Relaxed structures: Ag(111) on MgCO3(10−14) (calcite structure)

The metal film is strained to fit the substrate, and the learned potential PET-MAD placed it. DFT then relaxed the substrate's upper half and the film's two nearest planes, with the rest of the film rigid.

The strained film alone (56 Ag atoms), relaxed in r2SCAN+rVV10:
56
Lattice="-6.1464 -3.9045 0 7.4409 -11.7134 0 0 0 30.3958" pbc="T T F"
Ag 2.699 -13.752 17.804
Ag -0.114 -13.21 17.843
Ag 4.37 -11.533 17.833
Ag 1.55 -10.986 17.777
Ag -1.278 -10.415 17.83
Ag 3.219 -8.754 17.825
Ag 0.4 -8.211 17.832
Ag -2.427 -7.676 17.826
Ag 2.047 -5.989 17.803
Ag -0.781 -5.419 17.787
Ag -3.588 -4.866 17.802
Ag 0.888 -3.187 17.783
Ag -1.919 -2.631 17.823
Ag -0.244 -0.391 17.76
Ag 1.086 -14.366 20.14
Ag 5.564 -12.679 20.143
Ag 2.737 -12.115 20.143
Ag -0.074 -11.55 20.147
Ag 1.595 -9.338 20.145
Ag 0.424 -6.53 20.142
Ag -2.392 -5.985 20.143
Ag 2.089 -4.306 20.141
Ag -0.722 -3.761 20.136
Ag -3.545 -3.192 20.147
Ag 0.933 -1.52 20.122
Ag 4.41 -9.88 20.16
Ag -1.231 -8.768 20.161
Ag 3.247 -7.097 20.158
Ag 3.947 -13.249 22.473
Ag 1.128 -12.691 22.473
Ag 5.611 -11.018 22.473
Ag 2.792 -10.46 22.473
Ag -0.027 -9.902 22.473
Ag 4.455 -8.229 22.473
Ag 1.636 -7.671 22.473
Ag -1.183 -7.113 22.473
Ag -4.002 -6.555 22.473
Ag 3.3 -5.44 22.473
Ag 0.481 -4.882 22.473
Ag -2.338 -4.324 22.473
Ag -5.157 -3.766 22.473
Ag -0.675 -2.093 22.473
Ag 2.453 -13.806 24.826
Ag 4.117 -11.575 24.826
Ag 1.298 -11.018 24.826
Ag -1.522 -10.46 24.826
Ag 5.78 -9.344 24.826
Ag 2.961 -8.786 24.826
Ag 0.142 -8.229 24.826
Ag -2.677 -7.671 24.826
Ag 1.806 -5.997 24.826
Ag -1.013 -5.44 24.826
Ag -3.832 -4.882 24.826
Ag 0.65 -3.209 24.826
Ag -2.169 -2.651 24.826
Ag -0.505 -0.42 24.826

The substrate's slab alone (24 C, 24 Mg and 72 O atoms), relaxed in r2SCAN+rVV10:
120
Lattice="-6.1464 -3.9045 0 7.4409 -11.7134 0 0 0 30.3958" pbc="T T F"
O 2.36 -11.353 5.5
O 6.199 -10.607 5.5
O -0.12 -7.448 5.5
O 3.719 -6.702 5.5
O -2.6 -3.544 5.5
O 1.239 -2.798 5.5
O 4.121 -12.575 6.12
O -0.305 -12.398 6.12
O 1.641 -8.671 6.12
O -2.785 -8.493 6.12
O -0.839 -4.767 6.12
O -5.265 -4.589 6.12
C 0.385 -13.501 6.169
C 3.416 -11.482 6.169
C -2.095 -9.597 6.169
C 0.936 -7.577 6.169
C -4.575 -5.692 6.169
C -1.545 -3.673 6.169
Mg 6.216 -12.449 6.333
Mg 0.7 -10.555 6.333
Mg 3.736 -8.545 6.333
Mg -1.781 -6.651 6.333
Mg 1.256 -4.64 6.333
Mg -4.261 -2.746 6.333
O 1.434 -13.537 6.952
O 3.829 -10.517 6.953
O -1.046 -9.633 6.952
O 1.349 -6.612 6.953
O -3.526 -5.728 6.952
O -1.131 -2.708 6.953
O 6.139 -11.766 8.246
O 1.286 -10.917 8.247
O 3.659 -7.862 8.246
O -1.194 -7.012 8.247
O 1.178 -3.957 8.246
O -3.675 -3.108 8.247
Mg 1.338 -12.867 8.938
Mg 4.396 -10.891 8.938
Mg -1.143 -8.962 8.938
Mg 1.916 -6.986 8.938
Mg -3.623 -5.058 8.938
Mg -0.565 -3.082 8.938
O 3.431 -12.744 8.958
C 7.189 -11.869 8.981
C 1.639 -9.923 8.982
O 5.396 -9.048 8.958
O 0.951 -8.84 8.958
C 4.709 -7.965 8.981
C -0.841 -6.018 8.982
O 2.916 -5.144 8.958
O -1.53 -4.935 8.958
C 2.228 -4.06 8.981
C -3.321 -2.114 8.982
O 0.436 -1.239 8.958
O 1.397 -14.792 9.723
O -1.084 -10.888 9.723
O 2.678 -10.02 9.723
O -3.564 -6.983 9.723
O 0.198 -6.115 9.723
O -2.282 -2.211 9.723
O 1.257 -12.153 10.908
O 5.008 -11.268 10.908
O -1.223 -8.248 10.908
O 2.527 -7.363 10.908
O -3.704 -4.344 10.908
O 0.047 -3.459 10.908
O 2.981 -13.326 11.691
Mg 5.072 -13.197 11.707
C 2.29 -12.245 11.659
Mg -0.463 -11.274 11.707
C 5.364 -10.293 11.659
O 0.5 -9.422 11.691
Mg 2.592 -9.293 11.707
O 4.678 -9.209 11.691
C -0.19 -8.34 11.659
Mg -2.943 -7.37 11.707
C 2.884 -6.389 11.659
O -1.98 -5.517 11.691
Mg 0.112 -5.389 11.707
O 2.198 -5.304 11.691
C -2.671 -4.436 11.659
Mg -5.423 -3.465 11.707
C 0.403 -2.484 11.659
O -0.282 -1.4 11.691
O 2.636 -11.25 12.395
O 6.412 -10.403 12.395
O 0.156 -7.345 12.395
O 3.931 -6.499 12.395
O -2.325 -3.441 12.395
O 1.451 -2.595 12.395
O 4.971 -12.531 13.69
O 0.097 -11.649 13.69
O 2.491 -8.627 13.69
O -2.383 -7.744 13.69
O 0.011 -4.723 13.69
O -4.863 -3.84 13.69
Mg 0.188 -13.623 14.308
Mg 3.223 -11.61 14.308
Mg -2.292 -9.718 14.308
Mg 0.743 -7.706 14.308
Mg -4.773 -5.814 14.308
Mg -1.738 -3.801 14.308
O 2.283 -13.495 14.523
C 6.019 -12.569 14.474
C 0.509 -10.684 14.474
O 4.229 -9.768 14.523
O -0.197 -9.591 14.523
C 3.539 -8.664 14.474
C -1.972 -6.78 14.474
O 1.748 -5.864 14.523
O -2.678 -5.687 14.523
C 1.059 -4.76 14.474
C -4.452 -2.875 14.474
O -0.732 -1.959 14.523
O 6.351 -11.56 15.144
O 1.563 -10.812 15.144
O 3.871 -7.655 15.144
O -0.917 -6.908 15.144
O 1.391 -3.751 15.144
O -3.397 -3.004 15.144

The strained film alone (56 Ag atoms), relaxed in r2SCAN+rVV10:
56
Lattice="-6.1464 -3.9045 0 7.4409 -11.7134 0 0 0 30.3958" pbc="T T F"
Ag 2.827 -13.764 17.499
Ag 0.008 -13.206 17.499
Ag 4.491 -11.533 17.499
Ag 1.672 -10.975 17.499
Ag -1.148 -10.417 17.499
Ag 3.335 -8.744 17.499
Ag 0.516 -8.186 17.499
Ag -2.303 -7.628 17.499
Ag 2.18 -5.955 17.499
Ag -0.639 -5.397 17.499
Ag -3.459 -4.839 17.499
Ag 1.024 -3.166 17.499
Ag -1.795 -2.608 17.499
Ag -0.131 -0.377 17.499
Ag 1.209 -14.33 19.835
Ag 5.692 -12.657 19.835
Ag 2.873 -12.099 19.835
Ag 0.054 -11.541 19.835
Ag 4.536 -9.868 19.835
Ag 1.717 -9.31 19.835
Ag -1.102 -8.752 19.835
Ag 3.381 -7.079 19.835
Ag 0.562 -6.521 19.835
Ag -2.257 -5.963 19.835
Ag -5.076 -5.406 19.835
Ag 2.225 -4.29 19.835
Ag -0.594 -3.732 19.835
Ag -3.413 -3.175 19.835
Ag 4.085 -13.223 22.156
Ag 1.265 -12.666 22.156
Ag 5.748 -10.992 22.156
Ag 2.929 -10.435 22.156
Ag 0.11 -9.877 22.156
Ag 4.593 -8.203 22.156
Ag 1.774 -7.646 22.156
Ag -1.046 -7.088 22.156
Ag -3.865 -6.53 22.156
Ag 3.437 -5.414 22.156
Ag 0.618 -4.857 22.156
Ag -2.201 -4.299 22.156
Ag -5.02 -3.741 22.156
Ag -0.537 -2.068 22.156
Ag 2.59 -13.781 24.509
Ag 4.254 -11.55 24.509
Ag 1.435 -10.992 24.509
Ag -1.384 -10.434 24.509
Ag 5.918 -9.319 24.509
Ag 3.098 -8.761 24.509
Ag 0.279 -8.203 24.509
Ag -2.54 -7.646 24.509
Ag 1.943 -5.972 24.509
Ag -0.876 -5.414 24.509
Ag -3.695 -4.857 24.509
Ag 0.787 -3.183 24.509
Ag -2.032 -2.626 24.509
Ag -0.368 -0.394 24.509
